Relaxed structures: R32 Ni3S2(01-12) on F-43m GaAs(110)

1 cell of Ni3S2(01-12) on 1 of GaAs(110), with [01-1-1] along [1-10]; the film is strained by −0.2% and −0.7% in the plane and +0.5% along its normal. The learned potential PET-MAD placed the film on the substrate, for up to three pairs of terminations. DFT then relaxed up to 6 Å on each side of the interface, with the rest of the substrate held and the rest of the film rigid, and the same atoms of each slab alone.

The interface (12 As, 12 Ga, 15 Ni and 10 S atoms), relaxed in r2SCAN+rVV10:
49
Lattice="3.9949 0 0 0 5.6497 0 0 0 50.4" pbc="T T F"
As 3.987 1.229 6.752
Ga 1.99 2.421 7.421
Ga 3.994 0.015 8.905
As 1.995 4.246 9.005
As 3.994 1.387 10.971
Ga 1.997 2.811 11.003
Ga 0 0 12.985
As 1.998 4.237 12.985
As 0 1.412 14.982
Ga 1.998 2.825 14.982
Ga 0 0 16.98
As 1.998 4.237 16.98
As 0 1.412 18.977
Ga 1.998 2.825 18.977
Ga 0 0 20.975
As 1.998 4.237 20.975
As 0 1.412 22.972
Ga 1.998 2.825 22.972
Ga 0 5.621 24.948
As 1.998 4.235 24.97
As 0.027 1.414 26.906
Ga 2.03 2.826 26.963
Ga 3.739 0.684 29.226
As 2.019 3.669 29.259
Ni 3.965 4.298 30.304
Ni 2.762 2.086 30.888
S 2.815 0.018 31.812
S 0.791 2.856 31.812
Ni 0.841 4.951 32.518
Ni 3.792 1.468 33.182
Ni 2.815 4.955 33.945
S 0.82 0.025 34.638
S 2.846 2.844 34.673
Ni 0.859 2.121 35.35
Ni 3.85 4.279 36.081
Ni 2.841 2.127 36.816
S 2.887 0.02 37.532
S 0.859 2.843 37.501
Ni 0.905 4.951 38.217
Ni 3.905 1.46 38.961
Ni 2.882 4.94 39.672
S 0.897 0.011 40.35
S 2.956 2.836 40.413
Ni 0.991 2.111 41.125
Ni 3.904 4.265 41.8
Ni 3.016 2.081 42.649
S 1.008 2.9 43.19
S 3.266 0.047 43.436
Ni 1.305 4.98 43.638

The strained slab of R32 Ni3S2(01-12) alone (15 Ni and 10 S atoms), relaxed in r2SCAN+rVV10:
25
Lattice="3.9949 0 0 0 5.6497 0 0 0 26.88" pbc="T T F"
Ni 3.374 4.235 6.914
Ni 2.593 2.129 7.614
S 0.63 2.814 7.831
S 2.702 0.094 8.131
Ni 0.799 4.894 8.792
Ni 3.852 1.414 9.55
Ni 2.808 4.907 10.247
S 0.837 5.631 10.935
S 2.872 2.806 10.961
Ni 0.896 2.088 11.665
Ni 3.875 4.253 12.38
Ni 2.865 2.101 13.116
S 0.884 2.817 13.801
S 2.911 5.643 13.832
Ni 0.929 4.925 14.517
Ni 3.929 1.434 15.26
Ni 2.906 4.914 15.971
S 0.922 5.635 16.65
S 2.981 2.81 16.713
Ni 1.015 2.084 17.424
Ni 3.929 4.239 18.1
Ni 3.04 2.055 18.949
S 1.033 2.874 19.489
S 3.291 0.021 19.736
Ni 1.329 4.954 19.938

The interface (12 As, 12 Ga, 15 Ni and 10 S atoms), relaxed in r2SCAN+rVV10:
49
Lattice="3.9949 0 0 0 5.6497 0 0 0 51.2" pbc="T T F"
As 3.987 1.229 6.716
Ga 1.99 2.421 7.385
Ga 3.994 0.015 8.869
As 1.995 4.246 8.969
As 3.994 1.387 10.935
Ga 1.997 2.811 10.966
Ga 0 0 12.948
As 1.998 4.237 12.948
As 0 1.412 14.946
Ga 1.998 2.825 14.946
Ga 0 0 16.943
As 1.998 4.237 16.943
As 0 1.412 18.941
Ga 1.998 2.825 18.941
Ga 0 0 20.938
As 1.998 4.237 20.938
As 0 1.412 22.936
Ga 1.998 2.825 22.936
Ga 0.007 5.63 24.906
As 2.004 4.216 24.959
As 0.011 1.4 26.889
Ga 2.008 2.835 27.01
Ga 0.009 5.49 28.763
As 2.009 4.16 29.115
S 3.974 1.682 30.326
Ni 1.978 2.471 30.772
Ni 0.94 0.435 31.747
Ni 3.956 2.673 32.328
S 1.99 1.923 33.022
S 3.988 4.726 33.069
Ni 2.043 5.469 33.773
Ni 1.023 3.287 34.473
Ni 0.02 5.441 35.214
S 0.062 1.897 35.932
S 2.028 4.721 35.909
Ni 2.076 2.616 36.617
Ni 1.065 0.463 37.351
Ni 0.055 2.615 38.087
S 2.068 1.899 38.772
S 0.101 4.722 38.803
Ni 2.118 5.442 39.491
Ni 1.091 3.288 40.233
Ni 0.106 5.467 40.949
S 2.138 4.716 41.618
S 0.108 1.916 41.681
Ni 2.102 2.698 42.398
Ni 1.304 0.444 42.955
Ni 0.026 2.29 43.822
S 2.027 1.814 44.487

The strained slab of R32 Ni3S2(01-12) alone (15 Ni and 10 S atoms), relaxed in r2SCAN+rVV10:
25
Lattice="3.9949 0 0 0 5.6497 0 0 0 28" pbc="T T F"
S 0.101 1.752 6.893
Ni 2.099 2.299 7.537
Ni 0.888 0.405 8.393
Ni 0.039 2.635 8.969
S 2.043 1.908 9.693
S 0.005 4.69 9.717
Ni 2.047 5.445 10.417
Ni 1.048 3.27 11.122
Ni 0.031 5.424 11.859
S 0.079 1.877 12.576
S 2.042 4.7 12.56
Ni 2.092 2.595 13.262
Ni 1.081 0.443 13.996
Ni 0.071 2.595 14.731
S 2.085 1.878 15.416
S 0.117 4.702 15.447
Ni 2.134 5.421 16.136
Ni 1.108 3.267 16.877
Ni 0.123 5.447 17.594
S 0.124 1.896 18.326
S 2.154 4.695 18.263
Ni 2.118 2.678 19.043
Ni 1.32 0.423 19.6
Ni 0.043 2.269 20.467
S 2.044 1.793 21.132

The interface (12 As, 12 Ga, 15 Ni and 10 S atoms), relaxed in r2SCAN+rVV10:
49
Lattice="3.9949 0 0 0 5.6497 0 0 0 50.4" pbc="T T F"
As 3.987 1.229 6.642
Ga 1.99 2.421 7.311
Ga 3.994 0.015 8.795
As 1.995 4.246 8.895
As 3.994 1.387 10.861
Ga 1.997 2.811 10.893
Ga 0 0 12.875
As 1.998 4.237 12.875
As 0 1.412 14.872
Ga 1.998 2.825 14.872
Ga 0 0 16.87
As 1.998 4.237 16.87
As 0 1.412 18.867
Ga 1.998 2.825 18.867
Ga 0 0 20.864
As 1.998 4.237 20.864
As 0 1.412 22.862
Ga 1.998 2.825 22.862
As 2.002 4.252 24.829
Ga 0.005 0.009 24.888
Ga 2.006 2.801 26.775
As 0.01 1.416 26.916
As 2.004 4.238 28.706
Ga 3.99 5.585 28.9
Ni 2.109 3.007 30.624
S 2.182 0.876 31.16
S 0.118 3.515 31.208
Ni 0.163 0.03 31.556
Ni 3.195 2.146 32.629
Ni 2.161 5.63 33.222
S 0.19 0.694 33.971
S 2.19 3.546 34.048
Ni 0.217 2.806 34.722
Ni 3.199 4.979 35.41
Ni 2.19 2.814 36.168
S 2.236 0.707 36.884
S 0.209 3.53 36.853
Ni 0.255 5.638 37.569
Ni 3.239 2.141 38.304
Ni 2.228 5.631 39.027
S 0.243 0.697 39.714
S 2.303 3.529 39.756
Ni 0.333 2.803 40.444
Ni 3.251 4.972 41.162
Ni 2.343 2.775 41.92
S 0.399 3.593 42.511
S 2.503 0.697 42.873
Ni 0.552 5.593 43.1
Ni 3.82 2.067 43.751

The strained slab of R32 Ni3S2(01-12) alone (15 Ni and 10 S atoms), relaxed in r2SCAN+rVV10:
25
Lattice="3.9949 0 0 0 5.6497 0 0 0 26.88" pbc="T T F"
S 3.51 3.701 7.061
S 2.048 0.881 7.36
Ni 1.454 2.963 7.413
Ni 0.1 5.626 7.908
Ni 3.27 2.185 8.756
Ni 2.156 5.623 9.409
S 0.19 0.681 10.149
S 2.237 3.51 10.225
Ni 0.261 2.783 10.906
Ni 3.214 4.962 11.599
Ni 2.218 2.798 12.353
S 0.237 3.515 13.038
S 2.264 0.691 13.069
Ni 0.283 5.623 13.755
Ni 3.267 2.125 14.489
Ni 2.256 5.616 15.212
S 0.271 0.682 15.9
S 2.331 3.513 15.941
Ni 0.361 2.787 16.629
Ni 3.279 4.957 17.347
Ni 2.37 2.76 18.105
S 0.427 3.577 18.696
S 2.531 0.682 19.058
Ni 0.579 5.577 19.285
Ni 3.848 2.052 19.936
